Relaxed structures: P6/mmm ScB2(0001) on P6322 SrTa4O11(10-12)

12 cells of ScB2(0001) on 1 of SrTa4O11(10-12), with [11-20] along [1-210]; the film is strained by +0.5% and −0.7% in the plane and +0.1% along its normal. The learned potential PET-MAD placed the film on the substrate, for up to three pairs of terminations. DFT then relaxed up to 6 Å on each side of the interface, with the rest of the substrate held and the rest of the film rigid, and the same atoms of each slab alone.

The strained slab of P6/mmm ScB2(0001) alone (96 B and 48 Sc atoms), relaxed in r2SCAN+rVV10:
144
Lattice="6.2434 0 0 0 16.4144 0 0 0 25.6" pbc="T T F"
Sc 1.984 2.545 6.695
Sc 5.106 2.545 6.695
Sc 0.423 5.281 6.695
Sc 3.545 5.281 6.696
Sc 1.984 8.017 6.695
Sc 5.106 8.016 6.695
Sc 0.423 10.752 6.695
Sc 3.545 10.752 6.695
Sc 1.984 13.488 6.696
Sc 5.106 13.488 6.696
Sc 0.423 16.224 6.695
Sc 3.545 16.224 6.695
B 1.983 0.722 8.415
B 5.105 0.722 8.415
B 0.424 1.633 8.415
B 3.545 1.633 8.415
B 0.422 3.457 8.415
B 3.544 3.457 8.415
B 1.984 4.368 8.415
B 5.106 4.368 8.415
B 1.983 6.193 8.415
B 5.105 6.193 8.415
B 0.423 7.104 8.416
B 3.545 7.104 8.415
B 0.423 8.929 8.415
B 3.544 8.929 8.415
B 1.984 9.84 8.415
B 5.106 9.84 8.416
B 1.984 11.665 8.415
B 5.105 11.664 8.415
B 0.423 12.575 8.416
B 3.545 12.575 8.415
B 0.422 14.4 8.415
B 3.544 14.4 8.415
B 1.984 15.311 8.416
B 5.106 15.311 8.415
Sc 1.984 2.545 10.196
Sc 5.106 2.545 10.196
Sc 0.423 5.28 10.196
Sc 3.545 5.281 10.196
Sc 1.984 8.016 10.196
Sc 5.105 8.016 10.196
Sc 0.423 10.752 10.196
Sc 3.545 10.752 10.196
Sc 1.984 13.488 10.196
Sc 5.105 13.488 10.196
Sc 0.423 16.224 10.196
Sc 3.545 16.224 10.196
B 1.984 0.721 11.95
B 5.106 0.721 11.95
B 0.423 1.633 11.95
B 3.545 1.633 11.95
B 0.423 3.457 11.95
B 3.545 3.457 11.95
B 1.984 4.369 11.95
B 5.106 4.369 11.95
B 1.984 6.192 11.95
B 5.106 6.192 11.95
B 0.423 7.104 11.95
B 3.545 7.104 11.95
B 0.423 8.928 11.95
B 3.545 8.928 11.95
B 1.984 9.84 11.95
B 5.106 9.84 11.95
B 1.984 11.664 11.95
B 5.106 11.664 11.95
B 0.423 12.576 11.95
B 3.545 12.576 11.95
B 0.423 14.4 11.95
B 3.545 14.4 11.95
B 1.984 15.312 11.95
B 5.106 15.312 11.95
Sc 1.984 2.545 13.717
Sc 5.106 2.545 13.717
Sc 0.423 5.281 13.717
Sc 3.545 5.281 13.717
Sc 1.984 8.016 13.717
Sc 5.106 8.016 13.717
Sc 0.423 10.752 13.717
Sc 3.545 10.752 13.717
Sc 1.984 13.488 13.717
Sc 5.106 13.488 13.717
Sc 0.423 16.224 13.717
Sc 3.545 16.224 13.717
B 1.986 0.718 15.471
B 5.107 0.718 15.471
B 0.424 1.629 15.47
B 3.545 1.629 15.47
B 0.425 3.454 15.471
B 3.547 3.454 15.471
B 1.985 4.365 15.47
B 5.106 4.365 15.47
B 1.986 6.19 15.471
B 5.107 6.19 15.471
B 0.424 7.101 15.47
B 3.545 7.101 15.47
B 0.425 8.926 15.471
B 3.547 8.926 15.471
B 1.985 9.836 15.47
B 5.106 9.836 15.47
B 1.986 11.661 15.471
B 5.107 11.661 15.471
B 0.424 12.572 15.47
B 3.545 12.572 15.47
B 0.425 14.397 15.471
B 3.547 14.397 15.471
B 1.985 15.308 15.47
B 5.106 15.308 15.47
Sc 1.983 2.541 17.277
Sc 5.104 2.541 17.277
Sc 0.422 5.277 17.277
Sc 3.544 5.277 17.277
Sc 1.983 8.013 17.277
Sc 5.104 8.013 17.277
Sc 0.422 10.748 17.277
Sc 3.544 10.748 17.277
Sc 1.983 13.484 17.277
Sc 5.104 13.484 17.277
Sc 0.422 16.22 17.277
Sc 3.544 16.22 17.277
B 1.981 0.718 18.902
B 5.103 0.718 18.902
B 0.423 1.627 18.902
B 3.544 1.627 18.902
B 0.42 3.454 18.902
B 3.542 3.454 18.902
B 1.983 4.363 18.902
B 5.105 4.363 18.902
B 1.981 6.189 18.902
B 5.103 6.189 18.902
B 0.423 7.098 18.902
B 3.544 7.098 18.902
B 0.42 8.925 18.902
B 3.542 8.925 18.902
B 1.983 9.834 18.902
B 5.105 9.834 18.902
B 1.981 11.661 18.902
B 5.103 11.661 18.902
B 0.423 12.57 18.902
B 3.544 12.57 18.902
B 0.42 14.397 18.902
B 3.542 14.397 18.902
B 1.983 15.306 18.902
B 5.105 15.306 18.902

The interface (96 B, 110 O, 48 Sc, 10 Sr and 40 Ta atoms), relaxed in r2SCAN+rVV10:
304
Lattice="6.2434 0 0 0 16.4144 0 0 0 48" pbc="T T F"
O 3.864 9.613 6.673
O 3.58 1.838 8.084
O 0.733 11.41 8.061
O 0.611 1.587 8.218
O 3.609 6.906 8.303
Ta 3.953 9.03 8.287
O 2.278 4.043 8.361
O 2.083 14.933 8.514
Ta 5.105 0.985 8.718
O 5.861 8.655 8.68
Sr 0.058 13.535 8.774
O 4.805 15.632 8.925
O 2.187 9.122 9.063
Ta 3.28 5.357 9.184
Ta 2.048 2.199 9.35
Ta 0.67 10.238 9.406
O 4.473 10.561 9.435
O 5.008 4.799 9.668
O 4.048 13.358 10.033
Ta 2.95 14.908 10.088
O 2.447 0.639 10.288
Sr 0.156 6.996 10.279
O 5.133 1.622 10.393
O 0.847 3.15 10.646
O 2.248 5.792 10.692
O 2.233 11.294 10.65
O 6.156 11.804 10.664
O 3.209 3.252 10.823
O 1.429 14.084 10.876
Ta 4.108 11.622 11.016
Ta 5.164 3.454 11.213
O 0.549 9.102 11.197
O 0.023 4.877 12.027
Ta 1.077 12.605 12.145
O 3.678 15.149 12.114
Ta 2.001 4.426 12.236
O 4.603 10.231 12.337
O 3.91 4.752 12.604
O 3.087 12.451 12.59
O 5.162 2.345 12.73
O 5.609 7.312 12.654
O 5.481 13.072 12.692
Sr 3.109 0.87 12.931
Ta 6.234 9.302 12.953
O 0.961 10.96 13.161
O 1.578 2.975 13.415
O 1.582 5.728 13.662
Ta 5.356 5.728 13.662
O 1.539 13.935 13.662
Ta 4.009 13.935 13.662
O 1.578 8.481 13.91
O 0.961 0.496 14.164
Ta 0 2.218 14.34
Sr 3.122 10.425 14.34
O 5.626 4.071 14.666
O 3.891 6.606 14.665
O 5.283 9.186 14.715
O 5.474 14.813 14.665
O 3.122 15.444 14.737
O 4.665 1.2 14.968
Ta 2.004 7.003 15.118
Ta 1.117 15.21 15.118
O 3.739 12.722 15.173
O 0 6.594 15.3
O 3.122 8.424 16.093
O 0.617 2.296 16.22
Ta 5.126 8.015 16.274
Ta 4.239 16.222 16.274
O 1.544 13.818 16.424
O 2.352 0.205 16.727
O 2.161 5.832 16.678
O 0.77 8.412 16.727
O 2.504 10.947 16.727
O 0 15.989 16.656
Sr 0 4.593 17.052
Ta 3.122 12.8 17.052
O 4.082 14.522 17.229
O 4.7 6.537 17.482
Ta 0.887 1.083 17.73
O 4.661 1.083 17.73
Ta 2.235 9.29 17.73
O 4.704 9.29 17.73
O 4.7 12.043 17.978
O 4.082 4.058 18.232
Ta 3.122 5.78 18.408
Sr 0 13.988 18.408
O 2.352 1.961 18.733
O 2.504 7.633 18.734
O 0.77 10.168 18.733
O 0 2.592 18.805
O 2.161 12.748 18.783
O 1.544 4.763 19.036
Ta 4.239 2.358 19.186
Ta 5.126 10.565 19.186
O 0.617 16.284 19.241
O 3.122 10.156 19.368
O 0 11.986 20.16
Ta 1.117 3.37 20.342
O 3.739 5.859 20.288
Ta 2.004 11.577 20.342
O 4.665 0.965 20.492
O 3.122 3.136 20.724
O 5.283 9.395 20.745
O 5.474 3.767 20.795
O 3.891 11.974 20.795
O 5.626 14.51 20.794
Sr 3.122 8.155 21.12
Ta 0 16.362 21.12
O 0.961 1.67 21.297
O 1.578 10.099 21.55
O 1.539 4.645 21.798
Ta 4.009 4.645 21.798
O 1.582 12.852 21.798
Ta 5.356 12.852 21.798
O 1.578 15.606 22.046
O 0.974 7.635 22.287
Sr 3.104 1.179 22.519
Ta 0.01 9.369 22.469
O 5.498 5.517 22.724
O 5.635 11.203 22.797
O 3.904 13.713 22.901
O 5.262 16.318 22.858
O 3.115 6.231 22.974
O 4.682 8.359 23.11
Ta 1.075 5.912 23.15
O 3.747 3.481 23.311
Ta 1.968 14.132 23.287
O 6.232 13.666 23.439
O 3.086 15.536 24.223
O 0.703 9.49 24.326
Ta 5.118 15.065 24.324
O 1.579 4.567 24.5
Ta 4.227 7.092 24.512
O 0.099 6.75 24.778
O 0.738 15.556 24.842
O 2.002 13.045 24.925
O 2.522 1.726 24.982
O 2.554 7.674 25.231
Sr 0.003 11.664 25.178
Ta 3.102 3.603 25.263
O 4.113 5.374 25.355
O 3.806 11.161 25.494
O 5.017 8.518 25.812
O 4.882 13.64 25.783
Ta 0.787 8.312 25.899
O 4.53 16.171 25.864
Ta 2.307 16.384 25.921
O 4.896 2.937 25.988
Sr 0.08 4.832 26.319
Ta 3.283 12.855 26.406
Ta 5.185 1.264 26.817
O 1.701 9.698 26.941
Ta 3.679 9.8 26.882
O 0.739 0.64 26.995
O 2.342 3.81 26.991
O 2.51 14.745 27.027
O 3.216 1.025 27.442
O 0.6 7.401 27.649
O 5.356 10.418 27.86
O 3.706 7.963 27.99
Sc 2.179 3.384 29.018
Sc 2.228 14.246 29.048
Sc 3.746 6.183 29.137
Sc 2.14 8.753 29.134
Sc 0.595 11.474 29.058
Sc 3.798 11.541 29.149
Sc 5.296 14.277 29.12
Sc 0.617 0.66 29.178
Sc 5.244 8.786 29.222
Sc 3.792 0.645 29.319
Sc 5.315 3.357 29.308
Sc 0.599 6.129 29.283
B 2.176 10.639 30.85
B 2.185 12.451 30.846
B 5.324 12.456 30.838
B 0.638 13.359 30.819
B 0.639 15.183 30.836
B 2.186 1.533 30.893
B 5.334 1.521 30.944
B 0.647 2.439 30.895
B 3.737 2.452 30.899
B 0.639 4.257 30.912
B 3.736 4.272 30.899
B 2.194 5.158 30.864
B 5.293 5.171 30.934
B 2.191 6.996 30.899
B 5.285 6.991 30.906
B 0.616 7.912 30.932
B 0.62 9.731 30.855
B 3.737 9.719 30.892
B 5.309 10.633 30.919
B 3.751 13.364 30.858
B 3.757 15.173 30.851
B 2.186 16.094 30.863
B 5.335 16.092 30.896
B 3.73 7.908 30.964
Sc 0.628 11.554 32.641
Sc 3.748 11.55 32.645
Sc 2.193 14.274 32.637
Sc 5.316 14.27 32.629
Sc 0.635 0.598 32.669
Sc 3.754 0.598 32.67
Sc 2.189 3.342 32.661
Sc 5.309 3.345 32.677
Sc 0.624 6.084 32.66
Sc 3.745 6.081 32.668
Sc 2.179 8.824 32.666
Sc 5.306 8.823 32.681
B 2.189 1.517 34.417
B 5.311 1.517 34.417
B 0.628 2.429 34.417
B 3.75 2.429 34.417
B 0.628 4.253 34.417
B 3.75 4.253 34.417
B 2.189 5.165 34.417
B 5.311 5.165 34.417
B 2.189 6.989 34.417
B 5.311 6.989 34.417
B 0.628 7.901 34.417
B 3.75 7.901 34.417
B 0.628 9.725 34.417
B 3.75 9.725 34.417
B 2.189 10.637 34.417
B 5.311 10.637 34.417
B 2.189 12.46 34.417
B 5.311 12.46 34.417
B 0.628 13.372 34.417
B 3.75 13.372 34.417
B 0.628 15.196 34.417
B 3.75 15.196 34.417
B 2.189 16.108 34.417
B 5.311 16.108 34.417
Sc 0.628 0.606 36.184
Sc 3.75 0.606 36.184
Sc 2.189 3.341 36.184
Sc 5.311 3.341 36.184
Sc 0.628 6.077 36.184
Sc 3.75 6.077 36.184
Sc 2.189 8.813 36.184
Sc 5.311 8.813 36.184
Sc 0.628 11.549 36.184
Sc 3.75 11.549 36.184
Sc 2.189 14.284 36.184
Sc 5.311 14.284 36.184
B 2.19 1.515 37.938
B 5.312 1.515 37.938
B 0.628 2.426 37.938
B 3.75 2.426 37.938
B 0.629 4.251 37.938
B 3.751 4.251 37.938
B 2.189 5.162 37.938
B 5.311 5.162 37.938
B 2.19 6.986 37.938
B 5.312 6.986 37.938
B 0.628 7.897 37.938
B 3.75 7.897 37.938
B 0.629 9.722 37.938
B 3.751 9.722 37.938
B 2.189 10.633 37.938
B 5.311 10.633 37.938
B 2.19 12.458 37.938
B 5.312 12.458 37.938
B 0.628 13.369 37.938
B 3.75 13.369 37.938
B 0.629 15.194 37.938
B 3.751 15.194 37.938
B 2.189 16.104 37.938
B 5.311 16.104 37.938
Sc 0.626 0.602 39.745
Sc 3.748 0.602 39.745
Sc 2.187 3.338 39.745
Sc 5.309 3.338 39.745
Sc 0.626 6.074 39.745
Sc 3.748 6.074 39.745
Sc 2.187 8.809 39.745
Sc 5.309 8.809 39.745
Sc 0.626 11.545 39.745
Sc 3.748 11.545 39.745
Sc 2.187 14.281 39.745
Sc 5.309 14.281 39.745
B 2.186 1.514 41.369
B 5.307 1.514 41.369
B 0.627 2.423 41.37
B 3.749 2.423 41.37
B 0.625 4.25 41.369
B 3.746 4.25 41.369
B 2.188 5.159 41.37
B 5.31 5.159 41.37
B 2.186 6.986 41.369
B 5.307 6.986 41.369
B 0.627 7.895 41.37
B 3.749 7.895 41.37
B 0.625 9.722 41.369
B 3.746 9.722 41.369
B 2.188 10.63 41.37
B 5.31 10.63 41.37
B 2.186 12.457 41.369
B 5.307 12.457 41.369
B 0.627 13.366 41.37
B 3.749 13.366 41.37
B 0.625 15.193 41.369
B 3.746 15.193 41.369
B 2.188 16.102 41.37
B 5.31 16.102 41.37

The interface (96 B, 110 O, 48 Sc, 10 Sr and 40 Ta atoms), relaxed in r2SCAN+rVV10:
304
Lattice="6.2434 0 0 0 16.4144 0 0 0 48" pbc="T T F"
O 3.482 1.714 7.458
O 1.026 11.884 7.514
O 2.35 9.581 7.621
O 5.71 9.683 7.635
O 0.555 1.554 7.689
O 1.609 6.617 7.721
O 2.356 3.906 7.919
O 2.034 14.909 7.931
Ta 4.047 9.014 8.115
Ta 5.022 1.003 8.155
O 4.24 7.158 8.204
Sr 6.183 13.763 8.338
Ta 2.902 5.622 8.453
O 4.693 15.639 8.454
Ta 0.978 10.565 8.688
Ta 1.986 2.207 8.82
O 4.737 4.763 9.151
O 3.967 13.288 9.479
Ta 2.901 14.948 9.49
Sr 0.042 6.831 9.645
O 2.402 0.547 9.733
O 4.027 9.75 9.738
O 5.01 1.682 9.8
O 5.996 11.711 9.889
O 0.756 3.154 10.029
O 2.2 11.392 10.069
O 2.201 5.761 10.171
O 1.383 14.052 10.312
O 0.549 9.144 10.412
O 3.091 3.079 10.473
Ta 5.052 3.549 10.576
Ta 4.128 11.635 10.57
O 0.003 4.901 11.438
O 3.662 15.1 11.541
Ta 1.977 4.393 11.636
Ta 1.064 12.634 11.624
O 4.727 10.386 11.949
O 3.905 4.783 12.019
O 5.607 7.359 12.036
O 3.093 12.424 12.044
O 5.456 13.042 12.001
O 5.216 2.353 12.146
Sr 3.141 0.949 12.284
Ta 0.026 9.227 12.283
O 0.961 10.96 12.564
O 1.578 2.975 12.818
O 1.582 5.728 13.066
Ta 5.356 5.728 13.066
O 1.539 13.935 13.066
Ta 4.009 13.935 13.066
O 1.578 8.481 13.314
O 0.961 0.496 13.567
Ta 0 2.218 13.744
Sr 3.122 10.425 13.744
O 5.626 4.071 14.069
O 3.891 6.606 14.069
O 5.283 9.186 14.118
O 5.474 14.813 14.069
O 3.122 15.444 14.14
O 4.665 1.2 14.372
Ta 2.004 7.003 14.522
Ta 1.117 15.21 14.522
O 3.739 12.722 14.576
O 0 6.594 14.703
O 3.122 8.424 15.496
O 0.617 2.296 15.623
Ta 5.126 8.015 15.678
Ta 4.239 16.222 15.678
O 1.544 13.818 15.828
O 2.352 0.205 16.131
O 2.161 5.832 16.081
O 0.77 8.412 16.131
O 2.504 10.947 16.13
O 0 15.989 16.059
Sr 0 4.593 16.456
Ta 3.122 12.8 16.456
O 4.082 14.522 16.632
O 4.7 6.537 16.886
Ta 0.887 1.083 17.134
O 4.661 1.083 17.134
Ta 2.235 9.29 17.134
O 4.704 9.29 17.134
O 4.7 12.043 17.381
O 4.082 4.058 17.635
Ta 3.122 5.78 17.811
Sr 0 13.988 17.811
O 2.352 1.961 18.136
O 2.504 7.633 18.137
O 0.77 10.168 18.136
O 0 2.592 18.208
O 2.161 12.748 18.186
O 1.544 4.763 18.439
Ta 4.239 2.358 18.589
Ta 5.126 10.565 18.589
O 0.617 16.284 18.644
O 3.122 10.156 18.771
O 0 11.986 19.564
Ta 1.117 3.37 19.745
O 3.739 5.859 19.691
Ta 2.004 11.577 19.745
O 4.665 0.965 19.895
O 3.122 3.136 20.127
O 5.283 9.395 20.149
O 5.474 3.767 20.198
O 3.891 11.974 20.198
O 5.626 14.51 20.198
Sr 3.122 8.155 20.523
Ta 0 16.362 20.523
O 0.961 1.67 20.7
O 1.578 10.099 20.953
O 1.539 4.645 21.201
Ta 4.009 4.645 21.201
O 1.582 12.852 21.201
Ta 5.356 12.852 21.201
O 1.578 15.606 21.449
O 0.908 7.599 21.622
Ta 6.237 9.337 21.832
Sr 3.121 1.178 21.876
O 5.458 5.55 22.237
O 3.116 6.177 22.195
O 5.62 11.21 22.191
O 3.901 13.728 22.265
O 5.276 16.317 22.277
O 4.658 8.371 22.542
O 3.716 3.473 22.722
Ta 1.128 5.967 22.663
Ta 2 14.112 22.706
O 6.23 13.696 22.864
O 0.752 9.487 23.602
O 3.143 15.55 23.633
Ta 4.187 6.914 23.769
Ta 5.151 15.14 23.792
O 1.52 4.481 23.947
O 2.249 7.203 24.106
O 6.222 6.721 24.223
O 0.806 15.505 24.212
O 2.689 1.661 24.317
O 2.132 13.068 24.348
Ta 3.099 3.578 24.642
Sr 0.048 11.744 24.571
O 4.084 5.244 24.75
Ta 0.794 8.371 25.144
Ta 2.3 0.012 25.222
O 4.705 13.735 25.162
O 4.62 0.009 25.309
O 4.51 8.019 25.333
O 4.837 2.866 25.402
O 3.874 11.256 25.372
O 0.769 1.045 25.744
Sr 0.046 4.823 25.846
O 2.321 9.174 25.754
O 6.018 9.81 25.941
Ta 3.252 12.942 26.104
O 2.339 3.667 26.446
Ta 4.101 9.612 26.397
O 2.217 14.707 26.422
Ta 5.376 1.409 26.48
O 0.676 7.383 27.006
O 1.561 11.687 27.011
O 2.9 0.612 27.077
B 2.317 3.583 27.916
B 2.47 10.932 27.995
B 0.577 12.028 28.043
B 2.237 14.579 27.956
B 3.878 0.955 28.248
B 0.736 6.378 28.157
B 0.747 8.318 28.177
B 3.947 11.871 28.218
B 2.231 0.074 28.258
B 0.63 2.689 28.31
B 3.938 2.724 28.349
B 5.393 3.587 28.329
B 2.341 5.583 28.329
B 3.859 6.413 28.334
B 2.393 9.176 28.268
B 5.413 10.918 28.321
B 3.906 13.663 28.261
B 5.402 14.606 28.307
B 0.61 0.97 28.414
B 5.359 5.515 28.4
B 3.888 8.272 28.402
B 5.378 9.185 28.422
B 0.652 13.74 28.387
B 5.403 16.41 28.387
Sc 0.75 4.595 29.814
Sc 2.265 1.895 29.935
Sc 3.834 4.551 29.908
Sc 0.754 10.028 29.93
Sc 2.312 12.813 29.916
Sc 0.728 15.536 29.921
Sc 3.829 15.5 29.926
Sc 5.411 7.332 29.978
Sc 2.307 7.367 29.965
Sc 3.842 10.111 30.031
Sc 5.432 12.774 29.954
Sc 5.38 1.836 30.094
B 2.285 0.029 31.718
B 0.728 0.936 31.741
B 3.837 2.773 31.742
B 2.279 3.684 31.724
B 5.415 3.69 31.749
B 2.283 5.507 31.723
B 5.415 5.501 31.729
B 0.729 6.408 31.749
B 3.85 6.409 31.746
B 0.73 8.242 31.737
B 2.291 9.156 31.737
B 5.418 9.151 31.747
B 2.286 10.989 31.735
B 5.424 10.977 31.733
B 0.737 11.888 31.73
B 3.849 11.896 31.743
B 0.734 13.709 31.736
B 3.85 13.714 31.74
B 2.288 14.618 31.733
B 5.404 14.619 31.734
B 5.4 0.019 31.756
B 3.836 0.932 31.76
B 0.729 2.784 31.752
B 3.855 8.246 31.76
Sc 2.288 1.857 33.493
Sc 5.41 1.857 33.493
Sc 0.727 4.592 33.493
Sc 3.849 4.592 33.493
Sc 2.288 7.328 33.493
Sc 5.41 7.328 33.493
Sc 0.727 10.064 33.493
Sc 3.849 10.064 33.493
Sc 2.288 12.8 33.493
Sc 5.41 12.8 33.493
Sc 0.727 15.535 33.493
Sc 3.849 15.535 33.493
B 2.288 0.033 35.261
B 5.41 0.033 35.261
B 0.727 0.945 35.261
B 3.849 0.945 35.261
B 0.727 2.769 35.261
B 3.849 2.769 35.261
B 2.288 3.681 35.261
B 5.41 3.681 35.261
B 2.288 5.504 35.261
B 5.41 5.504 35.261
B 0.727 6.416 35.261
B 3.849 6.416 35.261
B 0.727 8.24 35.261
B 3.849 8.24 35.261
B 2.288 9.152 35.261
B 5.41 9.152 35.261
B 2.288 10.976 35.261
B 5.41 10.976 35.261
B 0.727 11.888 35.261
B 3.849 11.888 35.261
B 0.727 13.712 35.261
B 3.849 13.712 35.261
B 2.288 14.623 35.261
B 5.41 14.623 35.261
Sc 2.287 1.858 37.014
Sc 5.409 1.858 37.014
Sc 0.726 4.594 37.014
Sc 3.848 4.594 37.014
Sc 2.287 7.33 37.014
Sc 5.409 7.33 37.014
Sc 0.726 10.066 37.014
Sc 3.848 10.066 37.014
Sc 2.287 12.802 37.014
Sc 5.409 12.802 37.014
Sc 0.726 15.537 37.014
Sc 3.848 15.537 37.014
B 2.285 0.032 38.801
B 5.407 0.032 38.801
B 0.723 0.943 38.802
B 3.845 0.943 38.802
B 0.724 2.768 38.801
B 3.846 2.768 38.801
B 2.284 3.679 38.802
B 5.405 3.679 38.802
B 2.285 5.504 38.801
B 5.407 5.504 38.801
B 0.723 6.415 38.802
B 3.845 6.415 38.802
B 0.724 8.24 38.801
B 3.846 8.24 38.801
B 2.284 9.151 38.802
B 5.405 9.151 38.802
B 2.285 10.975 38.801
B 5.407 10.975 38.801
B 0.723 11.886 38.802
B 3.845 11.886 38.802
B 0.724 13.711 38.801
B 3.846 13.711 38.801
B 2.284 14.622 38.802
B 5.405 14.622 38.802
Sc 2.282 1.86 40.511
Sc 5.403 1.86 40.511
Sc 0.721 4.596 40.511
Sc 3.842 4.596 40.511
Sc 2.282 7.332 40.511
Sc 5.403 7.332 40.511
Sc 0.721 10.067 40.511
Sc 3.842 10.067 40.511
Sc 2.282 12.803 40.511
Sc 5.403 12.803 40.511
Sc 0.721 15.539 40.511
Sc 3.842 15.539 40.511

The strained slab of P6/mmm ScB2(0001) alone (96 B and 48 Sc atoms), relaxed in r2SCAN+rVV10:
144
Lattice="6.2434 0 0 0 16.4144 0 0 0 25.6" pbc="T T F"
B 2.249 0.102 6.725
B 5.37 0.102 6.725
B 0.688 0.973 6.724
B 3.81 0.974 6.724
B 0.687 2.837 6.725
B 3.809 2.838 6.725
B 2.248 3.709 6.724
B 5.371 3.709 6.724
B 2.249 5.573 6.725
B 5.37 5.574 6.725
B 0.688 6.444 6.724
B 3.81 6.445 6.724
B 0.687 8.309 6.725
B 3.809 8.31 6.725
B 2.249 9.18 6.724
B 5.371 9.181 6.724
B 2.249 11.045 6.725
B 5.37 11.045 6.725
B 0.688 11.916 6.724
B 3.81 11.916 6.724
B 0.687 13.78 6.725
B 3.809 13.781 6.725
B 2.249 14.652 6.724
B 5.371 14.652 6.724
Sc 2.249 1.905 8.311
Sc 5.37 1.905 8.312
Sc 0.688 4.641 8.311
Sc 3.809 4.641 8.311
Sc 2.249 7.377 8.311
Sc 5.37 7.377 8.311
Sc 0.688 10.113 8.311
Sc 3.809 10.113 8.311
Sc 2.249 12.848 8.311
Sc 5.37 12.848 8.312
Sc 0.688 15.584 8.311
Sc 3.809 15.584 8.311
B 2.249 0.086 10.138
B 5.37 0.086 10.138
B 0.688 0.99 10.138
B 3.809 0.99 10.138
B 0.688 2.822 10.138
B 3.809 2.822 10.138
B 2.249 3.725 10.138
B 5.37 3.725 10.138
B 2.249 5.557 10.138
B 5.37 5.557 10.138
B 0.688 6.461 10.138
B 3.809 6.461 10.138
B 0.688 8.293 10.138
B 3.809 8.293 10.138
B 2.249 9.197 10.138
B 5.37 9.197 10.138
B 2.249 11.029 10.138
B 5.37 11.029 10.138
B 0.688 11.932 10.138
B 3.809 11.933 10.138
B 0.688 13.764 10.138
B 3.809 13.765 10.138
B 2.249 14.668 10.138
B 5.37 14.668 10.138
Sc 2.249 1.906 11.884
Sc 5.37 1.906 11.884
Sc 0.688 4.641 11.884
Sc 3.809 4.641 11.884
Sc 2.249 7.377 11.884
Sc 5.37 7.377 11.884
Sc 0.688 10.113 11.884
Sc 3.809 10.113 11.884
Sc 2.249 12.849 11.884
Sc 5.37 12.849 11.884
Sc 0.688 15.584 11.884
Sc 3.809 15.584 11.884
B 2.249 0.082 13.652
B 5.37 0.082 13.652
B 0.688 0.994 13.652
B 3.809 0.994 13.652
B 0.688 2.818 13.652
B 3.809 2.818 13.652
B 2.249 3.73 13.652
B 5.37 3.73 13.652
B 2.249 5.553 13.652
B 5.37 5.553 13.652
B 0.688 6.465 13.652
B 3.809 6.465 13.652
B 0.688 8.289 13.652
B 3.809 8.289 13.652
B 2.249 9.201 13.652
B 5.37 9.201 13.652
B 2.249 11.025 13.652
B 5.37 11.025 13.652
B 0.688 11.937 13.652
B 3.809 11.937 13.652
B 0.688 13.761 13.652
B 3.809 13.761 13.652
B 2.249 14.672 13.652
B 5.37 14.672 13.652
Sc 2.248 1.907 15.405
Sc 5.37 1.907 15.405
Sc 0.687 4.643 15.405
Sc 3.809 4.643 15.405
Sc 2.248 7.379 15.405
Sc 5.37 7.379 15.405
Sc 0.687 10.115 15.405
Sc 3.809 10.115 15.405
Sc 2.248 12.851 15.405
Sc 5.37 12.851 15.405
Sc 0.687 15.586 15.405
Sc 3.809 15.586 15.405
B 2.246 0.081 17.192
B 5.368 0.081 17.192
B 0.684 0.992 17.193
B 3.805 0.992 17.193
B 0.685 2.817 17.192
B 3.807 2.817 17.192
B 2.245 3.728 17.193
B 5.366 3.728 17.193
B 2.246 5.553 17.192
B 5.368 5.553 17.192
B 0.684 6.464 17.193
B 3.805 6.464 17.193
B 0.685 8.289 17.192
B 3.807 8.289 17.192
B 2.245 9.2 17.193
B 5.366 9.2 17.193
B 2.246 11.024 17.192
B 5.368 11.024 17.192
B 0.684 11.935 17.193
B 3.805 11.935 17.193
B 0.685 13.76 17.192
B 3.807 13.76 17.192
B 2.245 14.671 17.193
B 5.366 14.671 17.193
Sc 2.243 1.909 18.902
Sc 5.364 1.909 18.902
Sc 0.682 4.645 18.902
Sc 3.803 4.645 18.902
Sc 2.243 7.381 18.902
Sc 5.364 7.381 18.902
Sc 0.682 10.116 18.902
Sc 3.803 10.116 18.902
Sc 2.243 12.852 18.902
Sc 5.364 12.852 18.902
Sc 0.682 15.588 18.902
Sc 3.803 15.588 18.902
